Relaxed structures from a DFT study of interstitial C at the metastable form of the coincidence interface of Al-terminated θ-CuAl2(001) with Ta-terminated WC-type TaN(0001)

They can include metastable forms and reference structures, such as a clean host or a free molecule. Learned potentials proposed many of the starting structures, and made any amorphous part.

A periodic cell (Al62CCu31N45Ta60), relaxed in r2SCAN with the first 48 atoms held:
199
Lattice="6.0007 6.0007 0 -12.0015 6.0007 0 -0.606 -0.1212 23.9864" pbc="T T T"
Cu -1.66 2.664 0.039
Cu 0.031 4.351 0.043
Al -8.391 5.079 0.221
Al -3.814 6.517 0.208
Al -0.982 6.486 0.233
Al 1.763 6.913 0.218
Al -7.09 9.76 0.18
Al -3.794 3.675 0.252
Al -6.525 7.131 0.318
Al -4.448 9.22 0.32
Al 0.665 2.027 0.424
Al 2.387 4.179 0.419
Al 4.504 6.298 0.414
Al -0.2 8.895 1.339
N -9.244 5.205 20.308
N -4.458 6.418 20.344
N -7.236 7.208 20.335
N -5.248 9.198 20.336
N -0.849 2.811 20.407
N -3.647 3.6 20.357
N -6.449 4.395 20.377
N 1.171 4.793 20.398
N -1.64 5.608 20.356
N -12.043 5.995 20.354
N 3.167 6.791 20.399
N 0.359 7.603 20.383
N -10.034 8.004 20.353
N -2.434 8.411 20.378
N -8.046 10.007 20.364
Ta -4.007 1.992 21.831
Ta -2.058 4.021 21.84
Ta -4.83 4.807 21.794
Ta -7.667 5.622 21.779
Ta -0.032 5.969 21.827
Ta -10.415 6.375 21.762
Ta -2.847 6.792 21.793
Ta -8.406 8.381 21.798
Ta -3.663 9.628 21.781
Ta -6.42 10.367 21.802
Ta -1.217 1.165 21.878
Ta 0.796 3.179 21.876
Ta 2.786 5.175 21.927
Ta -5.641 7.603 21.858
Ta -0.816 8.777 21.917
Cu -6.507 4.689 23.848
Cu -2.725 8.471 23.845
Cu -11.469 5.581 23.948
Cu -9.609 7.434 23.943
Cu -8.326 8.506 1.933
Cu -2.887 2.048 1.968
Cu 0.56 5.575 1.968
Cu -5.837 10.987 1.954
Cu -5.4 5.367 2.051
Cu -2.709 8.121 2.058
Al -1.411 4.034 2.469
Al -9.738 6.375 2.532
Al -0.644 1.232 3.043
Al 1.357 3.281 3.002
Al -7.815 4.398 3.189
Al -6.581 7.308 3.218
Al 4.263 4.362 3.315
Al -3.338 6.015 3.313
Al -4.667 9.226 3.254
Al -4.662 3.254 3.385
Al 2.414 6.196 3.372
Al -0.632 7.33 3.388
Cu -2.635 2.306 4.339
Cu 0.271 5.243 4.309
Cu -8.741 8.207 4.266
Cu -5.683 5.282 4.39
Cu -2.681 8.305 4.432
Cu -5.633 11.255 4.35
Al 1.187 1.313 5.413
Al -7.809 6.206 5.391
Al -0.645 3.241 5.452
Al 2.26 4.267 5.508
Al 4.287 6.24 5.535
Al -4.738 7.328 5.468
Al -6.695 9.169 5.493
Al -3.597 4.375 5.612
Al 1.266 7.313 5.586
Al -0.658 9.206 5.601
Al -3.67 10.313 5.648
Al -1.776 6.317 5.664
Cu -2.683 2.272 6.744
Cu -5.795 5.279 6.75
Cu 0.201 5.299 6.724
Cu -8.889 8.194 6.705
Cu -5.74 11.28 6.788
Cu -2.789 8.349 6.917
Al 3.98 4.321 7.689
Al -5.352 8.523 7.835
Al -1.741 4.25 7.997
Al -3.584 6.312 7.982
Al 2.11 6.295 8.036
Al 1.265 3.446 8.111
Al -4.467 3.759 8.118
Al -7.914 6.375 8.061
Al -7.295 3.887 8.228
Al -1.029 7.266 8.307
Cu -3.681 10.386 8.299
Al -1.147 0.85 8.354
Al -10.519 6.731 8.465
Cu -5.745 6.093 8.96
Cu -2.928 2.284 9.117
Cu 0.095 5.366 9.143
Cu -8.655 8.424 9.149
Cu -6.034 10.585 9.086
C -0.77 8.719 9.775
Al 0.597 7.486 10.64
Al -0.875 2.862 10.768
Al -6.344 4.46 10.797
Al -9.377 5.222 10.782
Al -1.624 5.587 10.85
Al -4.369 6.412 10.846
Al -7.182 7.11 10.754
Al -2.451 8.409 10.829
Al -5.158 9.152 10.817
Al -7.849 10.093 10.773
Al -3.59 3.661 10.922
Al 1.431 4.598 10.86
Cu -12.039 6.178 10.908
Al 3.352 6.723 10.896
Al -10.203 7.92 10.911
Ta -4 1.976 13.112
Ta 0.794 3.197 13.121
Ta -1.982 3.983 13.13
Ta -4.8 4.777 13.114
Ta 2.812 5.191 13.113
Ta -7.625 5.569 13.058
Ta 0.01 6.003 13.103
Ta -10.404 6.38 13.139
Ta -2.791 6.785 13.107
Ta -5.611 7.582 13.085
Ta -8.398 8.388 13.094
Ta -0.794 8.78 13.14
Ta -3.6 9.586 13.105
Ta -6.384 10.393 13.115
Ta -1.185 1.2 13.155
N -0.817 2.808 14.606
N -3.615 3.593 14.585
N -6.421 4.391 14.57
N 1.192 4.8 14.586
N -9.219 5.187 14.573
N -1.608 5.607 14.579
N -12.019 5.998 14.589
N -4.419 6.399 14.571
N 3.19 6.795 14.591
N -7.226 7.195 14.552
N 0.383 7.597 14.589
N -10.015 8.005 14.577
N -2.406 8.389 14.575
N -5.217 9.197 14.568
N -8.013 9.998 14.571
Ta -1.218 1.197 16.036
Ta -4.016 1.993 16.027
Ta 0.784 3.199 16.032
Ta -2.018 3.997 16.029
Ta -4.819 4.792 16.015
Ta 2.784 5.196 16.03
Ta -7.619 5.592 15.999
Ta -0.014 5.995 16.025
Ta -10.419 6.396 16.016
Ta -2.817 6.793 16.016
Ta -5.62 7.592 16.001
Ta -8.418 8.395 16.006
Ta -0.816 8.792 16.023
Ta -3.618 9.591 16.008
Ta -6.419 10.394 16.013
N -0.827 2.801 17.489
N -3.627 3.597 17.477
N -6.428 4.396 17.466
N 1.175 4.8 17.488
N -9.226 5.196 17.452
N -1.624 5.6 17.477
N -12.032 6 17.47
N -4.429 6.399 17.462
N 3.174 6.799 17.489
N -7.227 7.198 17.452
N 0.375 7.598 17.482
N -10.029 8.004 17.467
N -2.424 8.397 17.469
N -5.228 9.196 17.456
N -8.03 10.001 17.469
Ta -1.231 1.199 18.948
Ta -4.031 1.994 18.939
Ta 0.768 3.199 18.946
Ta -2.03 3.997 18.935
Ta -4.833 4.796 18.918
Ta 2.77 5.198 18.949
Ta -7.629 5.595 18.901
Ta -0.027 5.998 18.938
Ta -10.433 6.4 18.903
Ta -2.83 6.799 18.919
Ta -5.632 7.598 18.909
Ta -8.431 8.399 18.912
Ta -0.83 8.797 18.942
Ta -3.629 9.596 18.904
Ta -6.433 10.398 18.914

A periodic cell (Al62Cu31N45Ta60), relaxed in r2SCAN with the first 48 atoms held:
198
Lattice="6.0007 6.0007 0 -12.0015 6.0007 0 -0.606 -0.1212 23.9864" pbc="T T T"
Cu -1.66 2.664 0.039
Cu 0.031 4.351 0.043
Al -8.391 5.079 0.221
Al -3.814 6.517 0.208
Al -0.982 6.486 0.233
Al 1.763 6.913 0.218
Al -7.09 9.76 0.18
Al -3.794 3.675 0.252
Al -6.525 7.131 0.318
Al -4.448 9.22 0.32
Al 0.665 2.027 0.424
Al 2.387 4.179 0.419
Al 4.504 6.298 0.414
Al -0.2 8.895 1.339
N -9.244 5.205 20.308
N -4.458 6.418 20.344
N -7.236 7.208 20.335
N -5.248 9.198 20.336
N -0.849 2.811 20.407
N -3.647 3.6 20.357
N -6.449 4.395 20.377
N 1.171 4.793 20.398
N -1.64 5.608 20.356
N -12.043 5.995 20.354
N 3.167 6.791 20.399
N 0.359 7.603 20.383
N -10.034 8.004 20.353
N -2.434 8.411 20.378
N -8.046 10.007 20.364
Ta -4.007 1.992 21.831
Ta -2.058 4.021 21.84
Ta -4.83 4.807 21.794
Ta -7.667 5.622 21.779
Ta -0.032 5.969 21.827
Ta -10.415 6.375 21.762
Ta -2.847 6.792 21.793
Ta -8.406 8.381 21.798
Ta -3.663 9.628 21.781
Ta -6.42 10.367 21.802
Ta -1.217 1.165 21.878
Ta 0.796 3.179 21.876
Ta 2.786 5.175 21.927
Ta -5.641 7.603 21.858
Ta -0.816 8.777 21.917
Cu -6.507 4.689 23.848
Cu -2.725 8.471 23.845
Cu -11.469 5.581 23.948
Cu -9.609 7.434 23.943
Cu -8.312 8.504 1.934
Cu -2.866 2.023 1.974
Cu -5.38 5.368 2.042
Cu 0.577 5.575 1.968
Cu -5.821 10.958 1.964
Cu -2.685 8.103 2.07
Al -1.392 4.013 2.458
Al -9.735 6.366 2.538
Al 1.378 3.264 2.993
Al -0.625 1.203 3.054
Al -7.817 4.364 3.194
Al -6.57 7.301 3.232
Al -3.321 5.993 3.312
Al -4.64 9.201 3.277
Al -7.709 10.332 3.345
Al -4.619 3.255 3.357
Al 2.431 6.173 3.385
Al -0.604 7.332 3.407
Cu 0.284 5.218 4.305
Cu -8.728 8.181 4.27
Cu -2.629 2.273 4.355
Cu -5.678 5.262 4.374
Cu -5.599 11.221 4.366
Cu -2.663 8.257 4.466
Al -0.623 3.208 5.447
Al -7.826 6.164 5.379
Al -10.796 7.272 5.438
Al 2.279 4.215 5.514
Al 4.309 6.197 5.541
Al -4.701 7.282 5.489
Al -6.66 9.12 5.529
Al -3.618 4.312 5.65
Al 1.276 7.328 5.606
Al -0.664 9.223 5.608
Al -1.774 6.23 5.674
Al -3.64 10.245 5.739
Cu -2.617 2.23 6.747
Cu 0.269 5.227 6.715
Cu -5.776 5.286 6.726
Cu -8.873 8.138 6.717
Cu -5.722 11.241 6.793
Cu -2.751 8.262 6.999
Al 4.001 4.273 7.671
Al -0.549 7.364 7.839
Al -5.32 8.363 7.899
Al -4.623 3.445 8.04
Al -1.67 4.196 8.03
Al -3.529 6.158 7.998
Al 2.198 6.258 8.04
Al -7.787 6.377 8.044
Al 1.289 3.437 8.183
Al -1.063 0.803 8.374
Al -7.278 3.812 8.373
Al -10.415 6.627 8.447
Cu -3.661 10.21 8.469
Cu -5.691 5.765 9.001
Cu -2.814 2.28 9.104
Cu 0.098 5.486 9.141
Cu -6.041 10.508 9.071
Cu -8.623 8.393 9.157
Al -7.131 7.11 10.738
Al 0.463 7.499 10.706
Al -0.896 2.837 10.778
Al -9.316 5.246 10.811
Al -1.654 5.605 10.807
Al -4.365 6.442 10.835
Al -2.376 8.508 10.791
Al -5.13 9.192 10.845
Al -7.857 10.09 10.776
Al -3.65 3.628 10.881
Al -6.401 4.42 10.876
Al 1.393 4.625 10.864
Cu -12.051 6.132 10.9
Al 3.293 6.722 10.895
Al -10.234 7.921 10.886
Ta -1.197 1.195 13.149
Ta -4.005 1.969 13.115
Ta 0.781 3.196 13.117
Ta -2.003 3.989 13.106
Ta -4.803 4.79 13.118
Ta 2.802 5.184 13.116
Ta -7.624 5.591 13.077
Ta 0.001 5.986 13.114
Ta -10.409 6.387 13.136
Ta -2.796 6.801 13.097
Ta -5.613 7.593 13.08
Ta -8.411 8.394 13.087
Ta -0.796 8.783 13.085
Ta -3.603 9.592 13.119
Ta -6.395 10.396 13.122
N -0.828 2.807 14.596
N -3.622 3.594 14.577
N -6.424 4.397 14.563
N 1.184 4.797 14.588
N -9.225 5.198 14.577
N -1.619 5.609 14.572
N -12.026 6 14.588
N -4.419 6.406 14.568
N 3.181 6.795 14.59
N -7.229 7.205 14.554
N 0.378 7.592 14.577
N -10.022 8.008 14.576
N -2.41 8.395 14.567
N -5.222 9.202 14.571
N -8.02 9.999 14.573
Ta -1.224 1.198 16.032
Ta -4.023 1.995 16.023
Ta 0.777 3.199 16.029
Ta -2.023 3.998 16.022
Ta -4.822 4.795 16.011
Ta 2.778 5.197 16.03
Ta -7.621 5.595 16
Ta -0.02 5.996 16.022
Ta -10.424 6.399 16.015
Ta -2.82 6.796 16.011
Ta -5.622 7.596 16.001
Ta -8.422 8.397 16.006
Ta -0.819 8.796 16.012
Ta -3.619 9.595 16.009
Ta -6.423 10.396 16.015
N -0.831 2.802 17.486
N -3.63 3.598 17.474
N -6.43 4.396 17.463
N 1.171 4.8 17.486
N -9.228 5.199 17.453
N -1.628 5.601 17.474
N -12.036 6.002 17.47
N -4.431 6.401 17.46
N 3.17 6.8 17.488
N -7.229 7.2 17.453
N 0.371 7.601 17.478
N -10.032 8.006 17.466
N -2.424 8.399 17.465
N -5.23 9.198 17.457
N -8.034 10.003 17.469
Ta -1.234 1.2 18.947
Ta -4.033 1.995 18.937
Ta 0.766 3.2 18.945
Ta -2.033 3.998 18.932
Ta -4.834 4.797 18.916
Ta 2.768 5.199 18.948
Ta -7.63 5.596 18.901
Ta -0.029 5.999 18.936
Ta -10.435 6.401 18.903
Ta -2.831 6.8 18.916
Ta -5.633 7.598 18.909
Ta -8.433 8.4 18.912
Ta -0.831 8.798 18.939
Ta -3.63 9.597 18.903
Ta -6.435 10.399 18.914

A periodic cell (Al62CCu31N45Ta60), relaxed in r2SCAN with the first 48 atoms held:
199
Lattice="6.0007 6.0007 0 -12.0015 6.0007 0 -0.606 -0.1212 23.9864" pbc="T T T"
Cu -1.66 2.664 0.039
Cu 0.031 4.351 0.043
Al -8.391 5.079 0.221
Al -3.814 6.517 0.208
Al -0.982 6.486 0.233
Al 1.763 6.913 0.218
Al -7.09 9.76 0.18
Al -3.794 3.675 0.252
Al -6.525 7.131 0.318
Al -4.448 9.22 0.32
Al 0.665 2.027 0.424
Al 2.387 4.179 0.419
Al 4.504 6.298 0.414
Al -0.2 8.895 1.339
N -9.244 5.205 20.308
N -4.458 6.418 20.344
N -7.236 7.208 20.335
N -5.248 9.198 20.336
N -0.849 2.811 20.407
N -3.647 3.6 20.357
N -6.449 4.395 20.377
N 1.171 4.793 20.398
N -1.64 5.608 20.356
N -12.043 5.995 20.354
N 3.167 6.791 20.399
N 0.359 7.603 20.383
N -10.034 8.004 20.353
N -2.434 8.411 20.378
N -8.046 10.007 20.364
Ta -4.007 1.992 21.831
Ta -2.058 4.021 21.84
Ta -4.83 4.807 21.794
Ta -7.667 5.622 21.779
Ta -0.032 5.969 21.827
Ta -10.415 6.375 21.762
Ta -2.847 6.792 21.793
Ta -8.406 8.381 21.798
Ta -3.663 9.628 21.781
Ta -6.42 10.367 21.802
Ta -1.217 1.165 21.878
Ta 0.796 3.179 21.876
Ta 2.786 5.175 21.927
Ta -5.641 7.603 21.858
Ta -0.816 8.777 21.917
Cu -6.507 4.689 23.848
Cu -2.725 8.471 23.845
Cu -11.469 5.581 23.948
Cu -9.609 7.434 23.943
Cu -8.282 8.501 1.938
Cu -5.818 10.928 1.924
Cu -2.858 2.037 1.968
Cu -5.317 5.369 2.037
Cu 0.616 5.563 1.979
Cu -2.635 8.082 2.063
Al -1.352 4.021 2.428
Al -9.721 6.37 2.519
Al -0.603 1.237 2.996
Al 1.405 3.276 3.007
Al -7.741 4.421 3.188
Al -6.533 7.29 3.228
Al -4.576 9.223 3.232
Al 4.273 4.396 3.297
Al -3.247 6.003 3.331
Al -4.579 3.261 3.368
Al 2.435 6.243 3.421
Al -0.541 7.335 3.408
Cu -2.522 2.347 4.338
Cu 0.332 5.231 4.334
Cu -8.672 8.191 4.255
Cu -5.557 11.297 4.26
Cu -5.591 5.297 4.369
Cu -2.587 8.3 4.446
Al -10.698 7.296 5.437
Al -6.628 9.197 5.441
Al -7.71 6.184 5.522
Al 4.377 6.269 5.535
Al -4.62 7.337 5.502
Al -0.505 3.226 5.56
Al -6.583 3.285 5.581
Al 2.377 4.298 5.564
Al -3.488 4.366 5.645
Al 1.343 7.385 5.649
Al -3.565 10.329 5.575
Al -1.682 6.307 5.719
Cu -8.745 8.234 6.646
Cu -2.554 2.287 6.726
Cu -5.547 5.342 6.712
Cu 0.374 5.315 6.744
Cu -5.651 11.311 6.668
Cu -2.65 8.369 6.969
Al -5.037 9.036 7.589
Al -7.734 10.276 7.782
Al -9.576 6.153 7.94
Al -6.857 7.204 7.878
Al -0.484 7.512 7.89
Al -4.544 3.407 8.024
Al -7.321 4.274 8.035
Al -1.601 4.292 8.014
Al 2.388 6.244 8.023
Al -3.482 6.309 8.02
Al 1.274 3.383 8.117
Al -0.496 1.231 8.165
Cu -5.607 10.978 9.037
Cu -2.604 2.274 9.051
Cu -5.523 5.538 9.075
Cu 0.175 5.57 9.138
Cu -8.707 8.315 9.057
Cu -3.362 9.743 9.061
Al -7.163 7.006 10.633
Al -7.81 10.174 10.568
Al -0.898 2.811 10.793
Al -3.669 3.577 10.829
Al -6.523 4.336 10.849
Al 1.423 4.565 10.832
Al -1.615 5.559 10.807
Al 0.395 7.524 10.756
Al -10.318 7.856 10.77
Al -2.382 8.363 10.843
Al -5.109 9.243 10.775
Al -9.36 5.33 10.858
Al -4.286 6.369 10.852
Al 3.206 6.762 10.873
Cu -0.192 0.189 10.975
C -6.855 8.747 11.59
Ta -4.032 1.974 13.115
Ta 0.778 3.177 13.106
Ta -2.023 3.981 13.104
Ta -4.817 4.778 13.123
Ta 2.778 5.192 13.107
Ta -7.63 5.556 13.082
Ta -0.017 5.975 13.127
Ta -10.43 6.395 13.139
Ta -2.811 6.78 13.121
Ta -5.614 7.576 13.088
Ta -8.404 8.402 13.09
Ta -0.81 8.77 13.1
Ta -3.6 9.583 13.133
Ta -6.413 10.37 13.112
Ta -1.227 1.188 13.165
N -7.237 7.208 14.55
N -0.841 2.803 14.595
N -3.634 3.586 14.584
N -6.436 4.389 14.574
N 1.174 4.787 14.587
N -9.238 5.198 14.584
N -1.624 5.595 14.583
N -12.042 5.996 14.588
N -4.425 6.391 14.577
N 3.159 6.792 14.598
N 0.365 7.583 14.587
N -10.044 8 14.585
N -2.421 8.386 14.583
N -5.237 9.194 14.569
N -8.031 9.989 14.571
Ta -1.237 1.194 16.035
Ta -4.033 1.988 16.029
Ta 0.766 3.194 16.028
Ta -2.032 3.991 16.026
Ta -4.83 4.788 16.017
Ta 2.768 5.191 16.03
Ta -7.631 5.592 16.004
Ta -0.028 5.989 16.028
Ta -10.435 6.394 16.017
Ta -2.827 6.789 16.021
Ta -5.63 7.59 16.003
Ta -8.436 8.393 16.008
Ta -0.829 8.79 16.023
Ta -3.629 9.59 16.012
Ta -6.433 10.394 16.015
N -0.837 2.798 17.489
N -3.637 3.594 17.478
N -6.436 4.393 17.468
N 1.165 4.795 17.488
N -9.235 5.196 17.455
N -1.634 5.596 17.479
N -12.043 5.998 17.47
N -4.437 6.397 17.464
N 3.163 6.796 17.491
N -7.236 7.197 17.453
N 0.365 7.596 17.484
N -10.04 8.003 17.467
N -2.431 8.396 17.471
N -5.237 9.195 17.457
N -8.04 10 17.468
Ta -1.237 1.198 18.948
Ta -4.037 1.993 18.939
Ta 0.763 3.197 18.945
Ta -2.036 3.996 18.934
Ta -4.837 4.795 18.919
Ta 2.764 5.196 18.949
Ta -7.634 5.594 18.902
Ta -0.032 5.997 18.939
Ta -10.439 6.399 18.904
Ta -2.834 6.798 18.92
Ta -5.637 7.597 18.91
Ta -8.436 8.399 18.912
Ta -0.834 8.796 18.942
Ta -3.633 9.595 18.905
Ta -6.439 10.397 18.915

A periodic cell (Al62CCu31N45Ta60), relaxed in r2SCAN with the first 48 atoms held:
199
Lattice="6.0007 6.0007 0 -12.0015 6.0007 0 -0.606 -0.1212 23.9864" pbc="T T T"
Cu -1.66 2.664 0.039
Cu 0.031 4.351 0.043
Al -8.391 5.079 0.221
Al -3.814 6.517 0.208
Al -0.982 6.486 0.233
Al 1.763 6.913 0.218
Al -7.09 9.76 0.18
Al -3.794 3.675 0.252
Al -6.525 7.131 0.318
Al -4.448 9.22 0.32
Al 0.665 2.027 0.424
Al 2.387 4.179 0.419
Al 4.504 6.298 0.414
Al -0.2 8.895 1.339
N -9.244 5.205 20.308
N -4.458 6.418 20.344
N -7.236 7.208 20.335
N -5.248 9.198 20.336
N -0.849 2.811 20.407
N -3.647 3.6 20.357
N -6.449 4.395 20.377
N 1.171 4.793 20.398
N -1.64 5.608 20.356
N -12.043 5.995 20.354
N 3.167 6.791 20.399
N 0.359 7.603 20.383
N -10.034 8.004 20.353
N -2.434 8.411 20.378
N -8.046 10.007 20.364
Ta -4.007 1.992 21.831
Ta -2.058 4.021 21.84
Ta -4.83 4.807 21.794
Ta -7.667 5.622 21.779
Ta -0.032 5.969 21.827
Ta -10.415 6.375 21.762
Ta -2.847 6.792 21.793
Ta -8.406 8.381 21.798
Ta -3.663 9.628 21.781
Ta -6.42 10.367 21.802
Ta -1.217 1.165 21.878
Ta 0.796 3.179 21.876
Ta 2.786 5.175 21.927
Ta -5.641 7.603 21.858
Ta -0.816 8.777 21.917
Cu -6.507 4.689 23.848
Cu -2.725 8.471 23.845
Cu -11.469 5.581 23.948
Cu -9.609 7.434 23.943
Cu -8.213 8.43 1.949
Cu -5.764 10.875 1.936
Cu -2.818 1.987 1.955
Cu 0.648 5.517 1.965
Cu -5.283 5.287 2.056
Cu -2.589 8.008 2.064
Al -1.288 3.941 2.458
Al -9.663 6.308 2.542
Al -0.531 1.142 3.011
Al 1.503 3.187 3.006
Al -7.712 4.352 3.234
Al -4.533 9.135 3.249
Al -3.23 5.937 3.33
Al -6.475 7.194 3.261
Al -7.637 10.293 3.33
Al -4.532 3.174 3.355
Al 2.523 6.129 3.351
Al -0.497 7.255 3.387
Cu -2.48 2.219 4.308
Cu 0.42 5.134 4.298
Cu -8.588 8.077 4.294
Cu -5.466 11.206 4.296
Cu -5.537 5.188 4.411
Cu -2.543 8.193 4.456
Al -0.433 3.087 5.443
Al -6.538 9.099 5.449
Al 2.475 4.152 5.538
Al 4.462 6.138 5.529
Al -10.594 7.188 5.521
Al -4.565 7.207 5.543
Al -3.419 4.233 5.624
Al -7.612 6.069 5.611
Al 1.414 7.237 5.605
Al -0.527 9.144 5.595
Al -3.486 10.217 5.639
Al -1.623 6.158 5.657
Cu -2.446 2.144 6.681
Cu 0.46 5.133 6.676
Cu -8.591 8.11 6.722
Cu -5.559 11.166 6.725
Cu -5.475 5.15 6.772
Cu -2.602 8.241 6.977
Al -5.073 8.816 7.641
Al -0.485 7.239 7.841
Al -7.721 10.236 7.771
Al -4.483 3.068 7.876
Al -1.551 4.166 7.899
Al -9.56 6.159 8.049
Al 2.42 6.178 8.036
Al -0.461 1.091 8.144
Al 1.394 3.164 8.058
Al -3.415 6.233 8.091
Al -6.729 6.863 8.136
Al -7.203 3.983 8.162
Cu -2.51 2.199 9.026
Cu 0.264 5.293 9.025
Cu -3.395 9.765 8.981
Cu -5.214 5.018 9.13
Cu -8.52 8.278 9.144
Cu -5.659 10.819 9.09
Al 0.591 7.329 10.512
Al -1.641 5.525 10.626
Al -0.851 2.835 10.748
Al -3.721 3.564 10.746
Al -7.8 10.108 10.71
Al 1.456 4.56 10.831
Al -4.461 6.467 10.82
Al -7.21 7.15 10.835
Al -10.237 7.873 10.805
Al -2.458 8.436 10.803
Al -5.159 9.166 10.83
Al -6.638 4.485 10.882
Al -9.418 5.295 10.865
Al 3.308 6.724 10.856
Cu -0.123 0.185 10.978
C -1.098 7.196 11.581
Ta -4.017 1.994 13.078
Ta 0.759 3.209 13.103
Ta -2.045 3.98 13.063
Ta -4.842 4.795 13.121
Ta 2.77 5.2 13.105
Ta -7.653 5.61 13.101
Ta -0.054 6.009 13.106
Ta -10.437 6.416 13.146
Ta -2.818 6.799 13.107
Ta -5.628 7.598 13.09
Ta -8.438 8.42 13.093
Ta -0.853 8.787 13.116
Ta -3.635 9.611 13.14
Ta -6.423 10.408 13.119
Ta -1.234 1.214 13.155
N -0.848 2.821 14.589
N -3.649 3.603 14.57
N -6.444 4.415 14.573
N 1.169 4.8 14.58
N -9.249 5.215 14.591
N -1.637 5.611 14.563
N -12.05 6.013 14.587
N -4.447 6.408 14.569
N 3.152 6.807 14.587
N -7.248 7.22 14.561
N 0.35 7.595 14.568
N -10.045 8.024 14.58
N -2.435 8.401 14.582
N -5.244 9.212 14.578
N -8.04 10.015 14.573
Ta -1.244 1.208 16.031
Ta -4.041 2.001 16.017
Ta 0.76 3.208 16.024
Ta -2.041 4.003 16.014
Ta -4.838 4.801 16.011
Ta 2.761 5.205 16.026
Ta -7.639 5.607 16.01
Ta -0.036 6 16.019
Ta -10.442 6.41 16.02
Ta -2.84 6.801 16.013
Ta -5.64 7.606 16.007
Ta -8.439 8.409 16.008
Ta -0.836 8.804 16.019
Ta -3.638 9.604 16.016
Ta -6.441 10.407 16.016
N -0.844 2.808 17.484
N -3.642 3.602 17.471
N -6.441 4.401 17.466
N 1.159 4.806 17.484
N -9.241 5.206 17.458
N -1.64 5.604 17.47
N -12.049 6.01 17.471
N -4.442 6.405 17.462
N 3.157 6.806 17.486
N -7.241 7.208 17.457
N 0.359 7.604 17.475
N -10.045 8.014 17.468
N -2.436 8.403 17.468
N -5.243 9.205 17.461
N -8.046 10.011 17.47
Ta -1.24 1.204 18.946
Ta -4.04 1.998 18.935
Ta 0.759 3.203 18.944
Ta -2.039 4.001 18.93
Ta -4.84 4.799 18.918
Ta 2.761 5.202 18.947
Ta -7.636 5.599 18.904
Ta -0.036 6.002 18.934
Ta -10.442 6.405 18.904
Ta -2.837 6.802 18.918
Ta -5.639 7.601 18.911
Ta -8.439 8.404 18.913
Ta -0.837 8.8 18.94
Ta -3.636 9.6 18.906
Ta -6.441 10.403 18.915
